Relaxed crystal structures

Cd2(SO4)(OH)2 (C2/c), relaxed in r2SCAN:
{"group": "C2/c", "cell": {"a": 11.604, "b": 7.752, "c": 6.486, "beta": 116.74}, "sites": [["Cd", "8f", 0.2487, 0.0974, 0.1867], ["H", "8f", 0.0905, 0.1398, 0.6933], ["S", "4e", 0, 0.3131, 0.25], ["O", "8f", 0.0417, 0.2054, 0.108], ["O", "8f", 0.1094, 0.4246, 0.4058], ["O", "8f", 0.1817, 0.1336, 0.7996]]}

CdSO4 (Cmcm), relaxed in r2SCAN:
{"group": "Cmcm", "cell": {"a": 6.79, "b": 6.314, "c": 6.824}, "sites": [["Cd", "4c", 0, 0.6561, 0.25], ["S", "4c", 0, 0.1595, 0.25], ["O", "8g", 0.1753, 0.0198, 0.25], ["O", "8f", 0, 0.3015, 0.0775]]}

CdSO4 (I41/a), relaxed in r2SCAN:
{"group": "I4_1/a", "origin": 2, "cell": {"a": 4.692, "c": 12.175}, "sites": [["Cd", "4b", 0, 0.25, 0.625], ["S", "4a", 0, 0.25, 0.125], ["O", "16f", 0.1272, 0.0201, 0.1929]]}

CdSO4 (I41/amd), relaxed in r2SCAN:
{"group": "I4_1/amd", "origin": 2, "cell": {"a": 6.98, "c": 5.959}, "sites": [["Cd", "4a", 0, 0.75, 0.125], ["S", "4b", 0, 0.25, 0.375], ["O", "16h", 0, 0.0812, 0.2236]]}

CdSO4 (I-42m), relaxed in r2SCAN:
{"group": "I-42m", "cell": {"a": 4.74, "c": 6.361}, "sites": [["Cd", "2b", 0, 0, 0.5], ["S", "2a", 0, 0, 0], ["O", "8i", 0.1788, 0.1788, 0.1372]]}

CdSO4 (I-4), relaxed in r2SCAN:
{"group": "I-4", "cell": {"a": 5.809, "c": 5.196}, "sites": [["Cd", "2d", 0, 0.5, 0.75], ["S", "2a", 0, 0, 0], ["O", "8g", 0.1571, 0.1414, 0.1605]]}

CaSO4 (I-4), relaxed in r2SCAN:
{"group": "I-4", "cell": {"a": 5.91, "c": 8.417}, "sites": [["Ca", "2d", 0, 0.5, 0.75], ["S", "2a", 0, 0, 0], ["O", "8g", 0.1973, 0.0515, 0.101]]}

CdSO4 (P6222), relaxed in r2SCAN:
{"group": "P6_222", "cell": {"a": 6.789, "c": 6.346}, "sites": [["Cd", "3c", 0.5, 0, 0], ["S", "3d", 0.5, 0, 0.5], ["O", "12k", 0.4437, 0.1383, 0.3586]]}
